Relaxed structures from a DFT study of these cases:
- a Ga dangling bond (backed by three N) with Ge in place of the Ga near the interface of Al2SiO5 on GaN(0001)
- a Ga dangling bond (backed by three N) near the interface of Al2SiO5 on GaN(0001)

They can include metastable forms and reference structures, such as a clean host or a free molecule. Learned potentials proposed many of the starting structures, and made any amorphous part.

A periodic cell (Al30Ga74GeH3N75O76Si15, charge -2), relaxed in r2SCAN:
274
Lattice="11.4785 0 0 -0.4415 11.47 0 0.5053 -0.5656 23.5528" pbc="T T T"
N 3.592 0.924 0.012
N 0.473 1.663 0.048
N 10.285 7.846 0.045
N 7.242 8.608 0.029
N 1.001 10.135 0.022
N 2.699 3.965 0.074
N 8.08 5.553 0.06
N 9.387 10.872 0.061
Ga 8.459 0.722 0.5
Ga 5.391 1.494 0.489
Ga 3.643 7.533 0.546
Ga 7.575 3.734 0.553
Ga 4.512 4.518 0.578
Ga 1.421 5.296 0.632
Ga 9.879 6.005 0.61
Ga 6.702 6.827 0.622
Ga 0.589 8.331 0.649
Ga 5.853 9.838 0.563
Ga 2.824 10.557 0.592
Ga 2.25 2.191 0.686
Ga 10.693 3.002 0.652
Ga 8.941 9.083 0.718
Ga -0.326 11.378 0.714
N 8.476 0.688 2.474
N 5.402 1.448 2.465
N 7.602 3.745 2.511
N 4.515 4.502 2.542
N 3.621 7.561 2.529
N 5.851 9.881 2.521
N 2.763 10.617 2.547
N 2.297 2.194 2.606
N 10.695 2.982 2.589
N 1.431 5.297 2.576
N 9.831 6.04 2.561
N 6.728 6.812 2.573
N 0.567 8.333 2.578
N 8.952 9.1 2.63
N -0.339 11.377 2.627
Ga 6.72 0.189 3.168
Ga 3.652 0.926 3.196
Ga 8.914 2.468 3.177
Ga 5.837 3.228 3.165
Ga 2.756 3.998 3.198
Ga 11.146 4.769 3.221
Ga 8.051 5.529 3.187
Ga 4.953 6.29 3.178
Ga 1.888 7.063 3.236
Ga 10.28 7.816 3.232
Ga 7.16 8.595 3.208
Ga 4.087 9.342 3.183
Ga 1.01 10.114 3.239
Ga 9.356 10.899 3.227
Ga 0.534 1.701 3.253
N 6.726 0.182 5.13
N 8.93 2.466 5.133
N 5.839 3.232 5.123
N 8.056 5.529 5.145
N 4.955 6.292 5.136
N 4.081 9.351 5.146
N 3.637 0.931 5.154
N 0.545 1.697 5.196
N 2.749 3.992 5.155
N 11.149 4.764 5.166
N 1.874 7.065 5.182
N 10.276 7.829 5.177
N 7.165 8.594 5.159
N 0.996 10.119 5.186
N 9.373 10.891 5.17
Ga 11.581 -0.089 5.836
Ga 8.489 0.69 5.794
Ga 5.398 1.455 5.78
Ga 2.318 2.21 5.815
Ga 10.693 2.979 5.793
Ga 7.604 3.739 5.77
Ga 4.517 4.511 5.777
Ga 1.438 5.274 5.802
Ga 9.824 6.043 5.791
Ga 6.716 6.804 5.779
Ga 3.649 7.57 5.802
Ga 0.559 8.342 5.84
Ga 8.933 9.1 5.797
Ga 5.839 9.867 5.796
Ga 2.763 10.62 5.825
N 8.5 0.689 7.747
N 5.385 1.464 7.734
N 10.701 2.983 7.748
N 7.604 3.739 7.729
N 4.507 4.517 7.734
N 9.835 6.052 7.742
N 6.712 6.808 7.737
N 8.938 9.098 7.748
N 11.573 -0.094 7.804
N 2.309 2.206 7.789
N 1.439 5.28 7.755
N 3.647 7.567 7.752
N 0.563 8.358 7.802
N 5.837 9.868 7.758
N 2.754 10.615 7.795
Ga 6.721 0.199 8.348
Ga 8.055 5.537 8.316
Ga 3.643 0.923 8.416
Ga 0.527 1.697 8.402
Ga 8.939 2.474 8.374
Ga 5.825 3.25 8.364
Ga 2.756 4.006 8.397
Ga 11.155 4.765 8.366
Ga 4.949 6.287 8.405
Ga 1.893 7.063 8.401
Ga 10.264 7.842 8.396
Ga 7.179 8.59 8.381
Ga 4.078 9.33 8.435
Ga 9.353 10.864 8.43
Ga 0.996 10.14 8.484
N 6.717 0.227 10.28
N 8.951 2.491 10.345
N 5.816 3.265 10.319
N 11.168 4.764 10.328
N 8.075 5.548 10.251
N 1.9 7.059 10.344
N 7.204 8.582 10.334
N 3.641 0.913 10.398
N 0.502 1.691 10.377
N 2.745 4.005 10.375
N 4.947 6.267 10.371
N 10.278 7.844 10.355
N 4.086 9.297 10.396
N 9.31 10.842 10.402
N 0.987 10.168 10.515
Ga 5.405 1.466 10.939
Ga 2.289 2.202 10.893
Ga 7.599 3.791 10.851
Ga 9.828 6.044 10.864
Ga 6.726 6.787 10.891
Ga 5.863 9.883 10.898
Ga 8.449 0.713 10.958
Ga 10.7 3.008 10.981
Ga 4.505 4.51 11.044
Ga 1.44 5.301 10.964
Ga 0.587 8.327 10.963
Ga 11.485 -0.07 11.059
Ga 3.65 7.526 11.128
Ga 2.825 10.59 11.124
Ge 8.924 9.034 11.301
O 5.985 10.332 12.621
O 7.572 3.832 12.708
O 9.788 5.686 12.724
O 6.828 6.407 12.687
O 8.336 1.078 12.842
O 5.446 1.816 12.811
O 2.226 2.102 12.767
O 1 8.169 12.785
O 11.075 0.377 12.926
O 11.09 3.165 12.909
O 4.159 4.167 12.927
O 1.191 5.461 12.879
O 3.589 7.08 12.918
O 3.301 10.434 12.906
Al 7.103 2.261 13.404
Al 0.605 1.783 13.52
Al 11.145 4.841 13.487
Al 8.179 5.429 13.503
Al 3.859 2.251 13.607
Al 2.145 6.686 13.786
Al 9.495 0.179 13.887
O 8.123 10.083 14.02
Si 6.435 10.076 14.105
Si 0.549 8.828 14.194
Al 6.339 7.049 14.285
O 10.48 8.879 14.432
Si 2.861 10.807 14.389
Si 4.267 4.778 14.451
O 1.316 10.222 14.455
O 8.119 7.05 14.617
O 3.451 0.906 14.663
O 5.928 8.652 14.656
Al 8.83 8.639 14.848
O 8.708 4.497 14.902
O 5.55 5.609 14.865
O 7.095 2.403 15.077
O 4.077 3.264 15.146
O 2.94 5.527 15.108
O 1.143 7.554 15.109
O 6.464 -0.275 15.163
O 0.771 1.722 15.199
O 11.18 5.246 15.269
O 9.708 0.739 15.477
O 3.539 10.282 15.852
Si 9.747 4.757 16.027
Al 0.092 6.748 16.446
O 8.655 9.248 16.423
Al 5.601 -0.364 16.65
Al 1.046 0.804 16.57
Si 6.65 2.44 16.568
Al 3.597 2.405 16.743
O 5.281 1.525 16.834
O 10.096 3.354 16.824
O 1.776 3.511 16.944
O 0.749 10.562 16.881
Al 9.474 1.386 17.011
Al 2.781 5.051 16.961
O 9.693 6.11 16.963
O 6.588 3.894 17.212
O 2.668 0.974 17.309
O 1.46 6.179 17.427
O 11.15 8.138 17.423
Al 2.648 10.638 17.403
O 7.747 1.596 17.509
Al 11.712 3.233 17.665
O 3.887 6.607 17.678
O 6.714 6.78 17.713
O 6.53 10.131 17.745
O 3.991 3.883 17.759
Si 8.144 9.708 17.828
O 11.305 1.386 17.872
Si 0.381 9.416 17.986
O 9.352 -0.273 18.239
Al 8.428 6.731 18.231
O 2.019 9.056 18.205
O 4.206 10.813 18.217
Si 5.323 6.897 18.503
Al 2.415 7.323 18.451
Al 5.55 4.077 18.594
O 8.433 8.444 18.814
O 11.308 4.11 19.106
O 4.965 8.306 19.236
Al 5.443 10.061 19.208
O 11.223 10.197 19.211
Al 10.738 0.159 19.251
O 8.818 5.298 19.264
Al 7.543 1.728 19.375
O 9.171 2.534 19.368
O 5.383 5.587 19.532
O 6.199 2.811 19.622
Si 9.762 4.072 19.63
O 7.08 0.083 19.95
O 2.064 6.953 20.051
O 10.682 0.904 20.897
O 5.355 10.012 21.062
O 1.741 -0.379 21.277
O 7.688 1.993 21.31
O 1.419 2.564 21.288
O 10.129 3.785 21.253
O 2.328 4.724 21.296
O 9.388 7.314 21.274
O 6.36 7.497 21.322
O 2.935 9.047 21.337
O 8.041 9.854 21.311
O 4.613 2.624 21.393
O 0.247 6.003 21.439
O 0.245 8.633 21.43
Si 6.247 2.938 21.508
O 6.706 4.481 21.473
Al 5.68 5.876 21.507
Si 2.439 6.35 21.492
O 4.064 6.681 21.479
Al 4.61 8.439 21.541
Si 6.756 10.802 21.464
Al 9.447 2.13 21.562
Al 0.461 4.228 21.576
Al 7.932 8.141 21.689
Al 0.837 0.987 21.752
Al 3.051 3.203 21.786
Si 10.871 7.308 21.844
Si 1.524 9.587 21.804
H 4.047 0.358 22.544
H 8.544 5 22.592
H 9.898 10.231 22.594
N 7.181 -0.337 23.226
N 2.317 6.524 23.347
N 9.473 1.932 23.434
N 6.32 2.693 23.394
N 11.697 4.167 23.501
N 5.48 5.718 23.511
N 4.634 8.735 23.483

A periodic cell (Al30Ga74GeH3N75O76Si15, charge -1, net moment 1 μB), relaxed in r2SCAN:
274
Lattice="11.4785 0 0 -0.4415 11.47 0 0.5053 -0.5656 23.5528" pbc="T T T"
N 3.591 0.925 0.021
N 7.241 8.608 0.035
N 1 10.137 0.03
N 0.472 1.664 0.054
N 2.699 3.966 0.081
N 8.079 5.555 0.068
N 10.286 7.848 0.054
N 9.386 10.873 0.068
Ga 8.461 0.726 0.497
Ga 5.389 1.496 0.493
Ga 3.642 7.535 0.543
Ga 10.691 3.004 0.65
Ga 7.575 3.736 0.55
Ga 4.512 4.519 0.581
Ga 1.422 5.298 0.633
Ga 9.879 6.007 0.612
Ga 6.7 6.828 0.623
Ga 5.852 9.837 0.562
Ga 2.823 10.557 0.592
Ga 2.248 2.193 0.688
Ga 0.589 8.333 0.653
Ga 8.94 9.084 0.72
Ga -0.327 11.38 0.716
N 8.475 0.69 2.475
N 5.401 1.448 2.471
N 7.602 3.745 2.513
N 4.514 4.502 2.548
N 3.62 7.562 2.532
N 5.851 9.882 2.524
N 2.296 2.194 2.61
N 10.694 2.983 2.591
N 1.431 5.298 2.581
N 9.83 6.041 2.565
N 6.727 6.812 2.577
N 0.567 8.334 2.583
N 8.951 9.101 2.634
N 2.762 10.619 2.55
N -0.34 11.379 2.631
Ga 6.719 0.189 3.168
Ga 3.65 0.926 3.196
Ga 8.913 2.47 3.175
Ga 5.837 3.23 3.164
Ga 2.755 3.999 3.198
Ga 11.146 4.77 3.219
Ga 8.05 5.529 3.186
Ga 4.952 6.291 3.177
Ga 1.888 7.065 3.237
Ga 10.279 7.817 3.232
Ga 7.16 8.596 3.206
Ga 4.085 9.342 3.181
Ga 1.009 10.115 3.239
Ga 9.355 10.9 3.225
Ga 0.533 1.702 3.252
N 6.725 0.183 5.13
N 8.929 2.467 5.131
N 5.838 3.233 5.123
N 8.054 5.53 5.145
N 4.953 6.294 5.135
N 4.079 9.353 5.145
N 3.636 0.932 5.154
N 0.543 1.698 5.196
N 2.748 3.992 5.155
N 11.147 4.764 5.165
N 1.873 7.066 5.183
N 10.275 7.831 5.177
N 7.163 8.596 5.157
N 0.994 10.12 5.186
N 9.371 10.893 5.169
Ga 11.58 -0.088 5.833
Ga 8.487 0.692 5.792
Ga 5.397 1.456 5.779
Ga 2.317 2.211 5.814
Ga 10.692 2.98 5.791
Ga 7.602 3.74 5.768
Ga 4.516 4.512 5.775
Ga 1.437 5.274 5.8
Ga 9.822 6.043 5.788
Ga 6.715 6.805 5.776
Ga 3.648 7.571 5.8
Ga 0.557 8.343 5.838
Ga 8.931 9.101 5.793
Ga 5.837 9.868 5.794
Ga 2.762 10.62 5.823
N 8.499 0.69 7.743
N 5.384 1.464 7.73
N 10.7 2.983 7.744
N 7.603 3.738 7.725
N 4.506 4.517 7.73
N 9.834 6.051 7.737
N 6.711 6.808 7.732
N 3.646 7.567 7.748
N 8.936 9.099 7.743
N 11.572 -0.094 7.799
N 2.308 2.207 7.786
N 1.438 5.28 7.75
N 0.562 8.359 7.798
N 5.836 9.868 7.753
N 2.753 10.615 7.791
Ga 6.72 0.2 8.345
Ga 8.054 5.537 8.313
Ga 3.643 0.923 8.414
Ga 0.525 1.699 8.397
Ga 8.938 2.475 8.373
Ga 5.824 3.25 8.363
Ga 2.756 4.007 8.395
Ga 11.154 4.766 8.363
Ga 4.949 6.287 8.403
Ga 1.891 7.062 8.397
Ga 10.263 7.841 8.392
Ga 7.177 8.59 8.378
Ga 4.077 9.329 8.431
Ga 9.351 10.865 8.425
Ga 0.994 10.14 8.479
N 8.074 5.547 10.245
N 6.715 0.228 10.274
N 8.95 2.492 10.339
N 5.814 3.266 10.315
N 11.167 4.764 10.321
N 1.897 7.059 10.336
N 10.275 7.845 10.349
N 7.2 8.583 10.329
N 3.64 0.914 10.391
N 0.502 1.693 10.368
N 2.744 4.007 10.37
N 4.945 6.267 10.366
N 4.083 9.298 10.389
N 9.309 10.844 10.393
N 0.985 10.17 10.504
Ga 5.405 1.466 10.938
Ga 2.288 2.204 10.89
Ga 7.598 3.792 10.851
Ga 9.826 6.043 10.862
Ga 6.725 6.786 10.89
Ga 5.86 9.885 10.898
Ga 8.447 0.713 10.955
Ga 10.699 3.008 10.979
Ga 4.504 4.511 11.046
Ga 1.437 5.301 10.964
Ga 0.584 8.327 10.959
Ga 11.484 -0.068 11.051
Ga 3.646 7.526 11.123
Ga 2.823 10.59 11.121
Ge 8.921 9.036 11.293
O 5.986 10.342 12.616
O 7.571 3.827 12.704
O 9.787 5.68 12.716
O 6.83 6.403 12.68
O 8.34 1.075 12.834
O 5.449 1.815 12.805
O 2.227 2.096 12.758
O 0.995 8.171 12.773
O 11.08 0.374 12.912
O 11.093 3.161 12.897
O 4.158 4.163 12.921
O 1.187 5.457 12.872
O 3.583 7.074 12.907
O 3.296 10.43 12.897
Al 7.107 2.256 13.406
Al 0.607 1.779 13.517
Al 11.142 4.836 13.488
Al 8.18 5.426 13.504
Al 3.861 2.244 13.605
Al 2.147 6.676 13.787
Al 9.498 0.17 13.879
O 8.125 10.075 14.01
Si 6.436 10.073 14.099
Si 0.547 8.824 14.187
Al 6.339 7.044 14.281
Si 4.269 4.771 14.449
O 10.477 8.877 14.422
Si 2.861 10.8 14.384
O 1.317 10.215 14.45
O 8.118 7.043 14.613
O 5.924 8.648 14.639
O 3.452 0.898 14.654
Al 8.83 8.632 14.848
O 8.724 4.488 14.893
O 5.554 5.6 14.856
O 7.104 2.4 15.078
O 4.08 3.257 15.141
O 2.942 5.521 15.105
O 1.141 7.547 15.098
O 6.47 -0.28 15.161
O 0.773 1.723 15.194
O 11.184 5.242 15.269
O 9.713 0.735 15.466
O 3.543 10.278 15.847
Si 9.751 4.753 16.029
Al 0.092 6.748 16.443
O 8.648 9.241 16.421
Al 5.606 -0.369 16.648
Al 1.055 0.814 16.571
Si 6.662 2.44 16.571
Al 3.612 2.404 16.746
O 5.294 1.524 16.836
O 10.097 3.355 16.836
O 0.754 10.57 16.88
Al 9.482 1.372 17.003
O 1.772 3.512 16.954
Al 2.779 5.049 16.963
O 9.694 6.109 16.96
O 6.597 3.894 17.215
O 2.678 0.977 17.305
O 1.46 6.181 17.425
O 11.151 8.145 17.411
Al 2.651 10.638 17.398
O 7.762 1.603 17.517
Al 11.71 3.237 17.68
O 3.889 6.611 17.684
O 6.711 6.782 17.721
O 6.532 10.131 17.749
O 3.999 3.886 17.754
Si 8.146 9.705 17.829
O 11.306 1.388 17.875
Si 0.384 9.42 17.98
O 9.359 -0.276 18.234
Al 8.428 6.733 18.23
O 2.02 9.056 18.2
O 4.209 10.81 18.215
Si 5.321 6.899 18.512
Al 2.414 7.325 18.451
Al 5.555 4.08 18.594
O 8.437 8.445 18.819
O 11.309 4.11 19.126
Al 5.444 10.063 19.212
O 11.231 10.195 19.211
Al 10.743 0.156 19.251
O 8.819 5.305 19.27
O 4.966 8.307 19.256
Al 7.541 1.727 19.379
O 9.167 2.539 19.413
O 5.382 5.587 19.541
O 6.198 2.814 19.629
Si 9.761 4.082 19.646
O 7.087 0.08 19.954
O 2.065 6.957 20.052
O 10.683 0.902 20.9
O 5.354 10.018 21.071
O 1.744 -0.374 21.287
O 7.674 1.98 21.328
O 1.418 2.566 21.298
O 10.128 3.801 21.271
O 2.33 4.725 21.302
O 9.39 7.307 21.286
O 6.359 7.496 21.332
O 2.933 9.046 21.347
O 8.043 9.855 21.325
O 4.611 2.615 21.404
O 0.24 8.641 21.441
Al 9.441 2.137 21.546
Si 6.244 2.934 21.512
O 6.702 4.477 21.485
Al 5.676 5.875 21.506
O 0.266 6.013 21.456
Si 2.431 6.352 21.494
O 4.059 6.68 21.49
Al 4.61 8.438 21.534
Si 6.757 10.802 21.47
Al 0.463 4.231 21.578
Al 7.933 8.14 21.691
Al 0.834 0.989 21.755
Al 3.052 3.203 21.79
Si 1.524 9.59 21.809
Si 10.874 7.312 21.852
H 4.046 0.361 22.553
H 8.545 5.002 22.6
H 9.897 10.231 22.601
N 7.181 -0.338 23.239
N 9.471 1.934 23.43
N 6.318 2.694 23.406
N 2.318 6.524 23.359
N 11.696 4.169 23.509
N 5.479 5.718 23.52
N 4.633 8.737 23.488

A periodic cell (Al30Ga74GeH3N75O76Si15), relaxed in r2SCAN:
274
Lattice="11.4785 0 0 -0.4415 11.47 0 0.5053 -0.5656 23.5528" pbc="T T T"
N 3.589 0.924 0.03
N 7.239 8.607 0.042
N 0.997 10.136 0.038
N 0.47 1.663 0.06
N 2.697 3.964 0.087
N 8.077 5.554 0.075
N 10.284 7.846 0.062
N 9.384 10.872 0.076
Ga 8.46 0.726 0.497
Ga 5.386 1.495 0.497
Ga 7.573 3.734 0.549
Ga 3.641 7.534 0.539
Ga 10.688 3.004 0.648
Ga 4.51 4.517 0.583
Ga 1.42 5.296 0.633
Ga 9.877 6.006 0.612
Ga 6.697 6.827 0.624
Ga 5.85 9.833 0.562
Ga 2.82 10.554 0.592
Ga 2.245 2.193 0.69
Ga 0.588 8.331 0.656
Ga 8.938 9.081 0.722
Ga -0.328 11.379 0.717
N 8.473 0.689 2.479
N 5.398 1.446 2.478
N 7.6 3.742 2.516
N 3.618 7.561 2.536
N 5.849 9.881 2.528
N 2.295 2.193 2.615
N 10.692 2.981 2.594
N 4.512 4.5 2.554
N 1.429 5.296 2.585
N 9.828 6.039 2.57
N 6.725 6.81 2.581
N 0.565 8.333 2.589
N 8.95 9.1 2.638
N 2.76 10.617 2.555
N -0.342 11.378 2.635
Ga 6.717 0.187 3.169
Ga 3.647 0.924 3.196
Ga 8.912 2.469 3.173
Ga 5.835 3.229 3.163
Ga 2.753 3.998 3.197
Ga 11.144 4.769 3.217
Ga 8.048 5.527 3.184
Ga 4.949 6.289 3.174
Ga 1.886 7.063 3.236
Ga 10.277 7.816 3.231
Ga 7.158 8.594 3.204
Ga 4.083 9.341 3.179
Ga 1.007 10.114 3.238
Ga 9.353 10.899 3.223
Ga 0.531 1.701 3.25
N 6.722 0.183 5.131
N 8.926 2.466 5.13
N 5.836 3.232 5.123
N 8.051 5.528 5.144
N 4.95 6.293 5.135
N 4.076 9.352 5.145
N 3.633 0.931 5.156
N 0.541 1.698 5.196
N 2.745 3.991 5.156
N 11.145 4.763 5.164
N 1.87 7.065 5.184
N 10.272 7.83 5.177
N 7.16 8.595 5.156
N 0.992 10.12 5.187
N 9.368 10.893 5.168
Ga 11.577 -0.089 5.829
Ga 8.485 0.692 5.791
Ga 5.394 1.456 5.778
Ga 2.314 2.21 5.812
Ga 10.689 2.98 5.788
Ga 7.6 3.739 5.766
Ga 4.513 4.512 5.772
Ga 1.434 5.273 5.798
Ga 9.82 6.042 5.784
Ga 6.712 6.804 5.773
Ga 3.646 7.57 5.798
Ga 0.555 8.343 5.835
Ga 8.928 9.101 5.79
Ga 5.834 9.867 5.792
Ga 2.759 10.619 5.821
N 8.497 0.69 7.739
N 5.382 1.463 7.727
N 10.697 2.982 7.739
N 7.601 3.735 7.721
N 4.505 4.515 7.726
N 1.436 5.277 7.746
N 9.832 6.049 7.731
N 6.709 6.806 7.727
N 3.644 7.566 7.745
N 8.934 9.098 7.739
N 5.834 9.868 7.749
N 11.57 -0.095 7.793
N 2.307 2.206 7.783
N 0.56 8.358 7.794
N 2.751 10.614 7.787
Ga 6.718 0.199 8.344
Ga 8.052 5.536 8.311
Ga 3.642 0.923 8.411
Ga 0.523 1.698 8.393
Ga 8.937 2.474 8.372
Ga 5.822 3.25 8.362
Ga 2.754 4.007 8.393
Ga 11.152 4.765 8.36
Ga 4.947 6.286 8.401
Ga 1.888 7.061 8.394
Ga 10.26 7.839 8.388
Ga 7.174 8.588 8.376
Ga 4.076 9.328 8.429
Ga 9.349 10.864 8.421
Ga 0.992 10.14 8.475
N 8.072 5.546 10.238
N 6.712 0.228 10.268
N 8.948 2.491 10.334
N 5.812 3.266 10.31
N 11.165 4.763 10.314
N 1.892 7.058 10.328
N 10.271 7.844 10.342
N 7.194 8.583 10.324
N 3.638 0.914 10.384
N 0.501 1.694 10.359
N 2.742 4.008 10.364
N 4.942 6.266 10.361
N 4.08 9.298 10.383
N 9.306 10.844 10.386
N 0.981 10.17 10.492
Ga 5.403 1.465 10.938
Ga 2.286 2.205 10.887
Ga 7.595 3.792 10.852
Ga 9.824 6.042 10.861
Ga 6.724 6.784 10.889
Ga 5.856 9.885 10.899
Ga 11.481 -0.067 11.044
Ga 8.444 0.712 10.954
Ga 10.697 3.008 10.977
Ga 4.502 4.512 11.048
Ga 1.433 5.302 10.963
Ga 0.58 8.326 10.955
Ga 3.641 7.525 11.118
Ga 2.819 10.59 11.117
Ge 8.917 9.035 11.287
O 5.983 10.352 12.612
O 2.228 2.091 12.75
O 7.571 3.823 12.702
O 9.786 5.675 12.708
O 6.83 6.399 12.675
O 8.343 1.072 12.827
O 5.451 1.813 12.799
O 0.99 8.176 12.761
O 11.083 0.371 12.898
O 11.096 3.157 12.886
O 4.157 4.16 12.916
O 1.183 5.455 12.865
O 3.576 7.067 12.896
O 3.289 10.424 12.888
Al 7.11 2.252 13.408
Al 0.608 1.776 13.514
Al 11.137 4.832 13.49
Al 8.181 5.423 13.506
Al 3.861 2.237 13.603
Al 2.148 6.665 13.788
Al 9.5 0.162 13.874
O 8.125 10.067 13.999
Si 6.437 10.072 14.094
Si 0.544 8.82 14.18
Al 6.339 7.04 14.278
Si 4.271 4.764 14.448
O 10.474 8.875 14.411
O 1.316 10.209 14.448
Si 2.86 10.792 14.381
O 3.453 0.891 14.645
O 8.118 7.037 14.608
O 5.92 8.645 14.624
O 5.558 5.593 14.849
Al 8.83 8.627 14.847
O 8.739 4.479 14.884
O 7.11 2.398 15.079
O 4.082 3.25 15.136
O 2.945 5.516 15.101
O 1.139 7.541 15.086
O 6.476 -0.284 15.16
O 0.776 1.724 15.189
O 11.188 5.24 15.268
O 9.716 0.734 15.456
O 3.545 10.275 15.842
Si 9.755 4.751 16.031
Al 0.092 6.749 16.44
O 8.64 9.238 16.417
Al 5.61 -0.373 16.647
Al 1.064 0.825 16.573
Si 6.672 2.44 16.574
O 5.304 1.522 16.837
Al 3.627 2.403 16.75
O 10.098 3.359 16.849
O 0.758 10.58 16.881
Al 9.489 1.359 17
O 1.768 3.514 16.966
Al 2.777 5.048 16.967
O 9.693 6.109 16.959
O 6.606 3.893 17.219
O 2.689 0.98 17.302
O 1.46 6.184 17.424
O 11.151 8.153 17.397
Al 2.654 10.637 17.395
O 7.774 1.606 17.523
Al 11.709 3.241 17.697
O 4.006 3.889 17.749
O 3.889 6.614 17.691
O 6.709 6.784 17.728
Si 8.147 9.703 17.828
O 6.533 10.129 17.752
O 11.306 1.389 17.879
Si 0.385 9.424 17.975
O 9.364 -0.278 18.23
Al 8.428 6.734 18.23
O 2.021 9.057 18.197
O 4.211 10.807 18.213
Si 5.319 6.901 18.52
Al 2.411 7.327 18.451
Al 5.561 4.083 18.594
O 8.441 8.446 18.821
O 11.309 4.107 19.15
Al 5.445 10.065 19.215
O 11.235 10.193 19.213
Al 10.746 0.152 19.252
O 8.818 5.309 19.275
O 4.967 8.307 19.275
Al 7.538 1.724 19.381
O 9.161 2.541 19.446
O 5.382 5.586 19.549
O 6.198 2.814 19.636
Si 9.756 4.088 19.66
O 7.093 0.075 19.958
O 2.067 6.958 20.055
O 10.681 0.899 20.904
O 5.352 10.023 21.08
O 1.745 -0.374 21.298
O 7.663 1.966 21.342
O 1.416 2.565 21.306
O 10.122 3.81 21.288
O 2.329 4.723 21.309
O 9.389 7.301 21.296
O 6.358 7.493 21.342
O 8.044 9.855 21.34
O 4.609 2.605 21.415
O 2.931 9.042 21.359
Al 9.434 2.139 21.537
Si 6.24 2.929 21.513
O 6.699 4.472 21.497
Al 5.674 5.871 21.504
O 0.276 6.018 21.467
Si 2.426 6.351 21.497
O 4.057 6.678 21.501
Al 4.611 8.436 21.526
O 0.236 8.643 21.45
Si 6.757 10.802 21.476
Al 0.461 4.23 21.574
Al 7.933 8.138 21.694
Al 0.831 0.988 21.757
Al 3.05 3.201 21.793
Si 1.522 9.59 21.814
Si 10.874 7.312 21.857
H 4.044 0.359 22.562
H 8.544 5.002 22.608
H 9.893 10.229 22.61
N 7.18 -0.342 23.252
N 9.468 1.933 23.432
N 6.316 2.691 23.418
N 2.317 6.522 23.369
N 11.694 4.169 23.515
N 5.477 5.716 23.528
N 4.632 8.737 23.493
